Relaxed structures from a DFT study of the Σ13 (0001) twist grain boundary in hcp Ru

They can include metastable forms and reference structures, such as a clean host or a free molecule. Learned potentials proposed many of the starting structures, and made any amorphous part.

The cleaved cell (Ru8), relaxed in r2SCAN:
8
Lattice="2.6249 -0.6495 0 -0.75 2.598 0 0 0 30.0493" pbc="T T F"
Ru 0.382 1.523 7.642
Ru 1.507 0.44 9.688
Ru 0.382 1.523 11.825
Ru 1.507 0.44 13.961
Ru 0.382 1.523 16.088
Ru 1.507 0.44 18.224
Ru 0.382 1.523 20.361
Ru 1.507 0.44 22.408
